Relaxed point defects in Al3InS4 (P63/mmc)

Each is one defect in a periodic cell, named by the atoms that it adds and removes. Nearby atoms may have rearranged, and its site needn't be the most stable one. Unless it was free, the lattice is the bulk crystal's, which may come from another functional.

One S vacancy (Al36In12S47, charge -2), loosely relaxed in HSE06:
95
Lattice="10.9339 6.3127 0 0 12.6253 0 0 0 16.0668" pbc="T T T"
S 1.862 1.104 1.618
S 1.973 7.115 1.616
S 5.337 7.115 1.615
S 9.26 7.274 1.613
S 0.113 10.634 1.597
S 7.192 10.627 1.585
S 8.991 13.591 1.614
S 5.449 13.684 1.619
S 7.469 16.795 1.738
S 3.645 10.434 1.813
S 10.76 10.485 1.75
In 3.629 3.205 2.471
In 0.061 8.344 2.62
In 7.256 8.348 2.613
Al 0.098 2.05 2.681
Al 3.651 8.246 2.733
Al 8.982 11.563 2.712
Al 1.865 11.699 2.671
Al 5.441 11.676 2.668
Al 7.199 14.661 2.67
Al 9.249 17.874 2.706
Al 1.673 5.098 2.801
Al 5.598 5.071 2.767
In 3.647 2.188 5.026
Al 0.047 2.048 5.286
Al 5.467 5.314 5.341
Al 3.646 8.346 5.35
In 0.028 8.394 5.318
In 7.279 8.402 5.31
Al 1.795 11.638 5.273
Al 5.496 11.628 5.27
Al 9.077 11.587 5.309
Al 7.25 14.672 5.273
Al 9.15 17.892 5.302
Al 1.791 5.328 5.366
S 3.644 10.522 6.208
S 10.895 10.484 6.298
S 7.316 16.803 6.273
S 3.635 4.378 6.398
S 9.231 7.3 6.398
S 0.021 10.645 6.398
S 7.267 10.644 6.402
S 1.789 13.649 6.379
S 5.509 13.644 6.369
S 9.001 13.624 6.402
S 1.925 7.347 6.524
S 5.38 7.338 6.497
S 0 1.969 9.641
S 1.925 5.313 9.637
S 5.351 5.322 9.635
S 1.705 11.634 9.64
S 5.571 11.628 9.643
S 8.992 11.633 9.646
S 7.288 14.595 9.639
S 9.217 17.938 9.646
S 3.641 8.283 9.656
S -0.001 8.41 9.859
S 7.289 8.406 9.86
S 3.643 14.718 9.85
Al 3.641 4.249 10.748
In 3.635 10.52 10.719
In 10.927 10.514 10.712
In 7.278 16.826 10.712
Al 1.864 7.324 10.767
Al 5.422 7.329 10.768
Al 9.16 7.329 10.765
Al 7.28 10.564 10.764
Al 1.776 13.647 10.765
Al 5.511 13.645 10.765
Al 9.063 13.648 10.764
Al 10.933 16.879 10.766
Al 3.642 4.247 13.347
Al 1.87 7.324 13.37
Al 5.422 7.328 13.37
Al 9.16 7.326 13.366
In 3.643 10.518 13.417
In 10.929 10.511 13.412
Al 0.001 10.566 13.367
Al 7.275 10.565 13.366
Al 1.777 13.647 13.369
Al 5.513 13.642 13.371
Al 9.065 13.646 13.364
In 7.287 16.824 13.413
S 0.002 8.407 14.272
S 7.29 8.406 14.273
S 3.645 14.728 14.27
S 1.937 5.304 14.485
S 5.345 5.309 14.484
S 3.646 8.283 14.486
S 10.933 8.283 14.486
S 1.709 11.633 14.486
S 5.572 11.629 14.493
S 8.993 11.629 14.476
S 7.293 14.596 14.487
S 9.219 17.937 14.485

One S vacancy (Al36In12S47, charge +2), relaxed in HSE06:
95
Lattice="10.9339 6.3127 0 0 12.6253 0 0 0 16.0668" pbc="T T T"
S 9.259 7.306 1.539
S 0.029 10.647 1.532
S 7.258 10.644 1.538
S 5.547 13.639 1.548
S 8.968 13.628 1.538
S 1.75 1.027 1.552
S 1.957 7.19 1.581
S 5.334 7.19 1.574
S 3.64 10.456 1.742
S 7.31 4.222 1.754
S 10.907 10.533 1.755
In 7.309 8.413 2.596
In 10.917 14.734 2.597
Al 0.011 2.055 2.698
Al 3.648 8.321 2.723
Al 1.808 11.58 2.659
Al 5.474 11.574 2.66
Al 9.008 11.623 2.676
Al 7.278 14.681 2.698
Al 9.212 17.927 2.676
In 3.651 14.527 2.819
Al 1.448 5.469 2.935
Al 5.836 5.471 2.937
Al 9.167 5.308 5.294
Al 3.645 8.38 5.333
In 7.299 8.42 5.326
Al 10.916 8.379 5.306
Al 1.797 11.595 5.272
Al 5.488 11.59 5.272
Al 9.052 11.622 5.294
Al 7.309 14.689 5.306
In 10.932 14.738 5.326
Al 1.812 5.319 5.503
Al 5.473 5.326 5.506
In 3.651 2.161 5.552
S 3.642 10.531 6.217
S 10.889 10.515 6.264
S 7.33 16.828 6.262
S 1.689 0.985 6.416
S 9.217 7.311 6.421
S 0.01 10.659 6.384
S 7.275 10.654 6.382
S 5.608 13.601 6.42
S 9.015 13.626 6.42
S 3.642 4.401 6.515
S 1.919 7.362 6.481
S 5.373 7.37 6.484
S 0.002 1.972 9.62
S 1.927 5.314 9.624
S 5.356 5.32 9.627
S 3.646 8.281 9.631
S 1.709 11.632 9.62
S 5.574 11.626 9.618
S 8.996 11.631 9.618
S 7.293 14.597 9.621
S 9.221 17.939 9.616
S 0.006 8.407 9.825
S 7.29 8.406 9.826
S 3.648 14.723 9.814
Al 3.642 4.247 10.743
Al 9.156 7.33 10.743
In 3.641 10.517 10.696
In 10.925 10.514 10.695
Al 7.287 10.56 10.743
Al 1.782 13.647 10.741
Al 5.513 13.642 10.741
Al 9.074 13.646 10.744
In 7.292 16.827 10.695
Al 10.932 16.873 10.744
Al 1.865 7.331 10.754
Al 5.428 7.337 10.754
Al 3.645 4.241 13.345
Al 9.156 7.328 13.349
Al 0.002 10.557 13.348
Al 7.288 10.558 13.348
Al 1.784 13.647 13.346
Al 5.511 13.644 13.347
Al 9.073 13.644 13.35
Al 1.867 7.325 13.361
Al 5.426 7.327 13.36
In 3.64 10.509 13.399
In 10.931 10.513 13.398
In 7.283 16.826 13.397
S 0.002 8.405 14.281
S 7.292 8.406 14.279
S 3.647 14.72 14.276
S 0.004 1.969 14.473
S 1.937 5.301 14.483
S 5.347 5.307 14.485
S 3.647 8.28 14.486
S 1.71 11.632 14.474
S 5.574 11.626 14.472
S 8.998 11.628 14.476
S 7.29 14.595 14.474
S 9.22 17.934 14.472
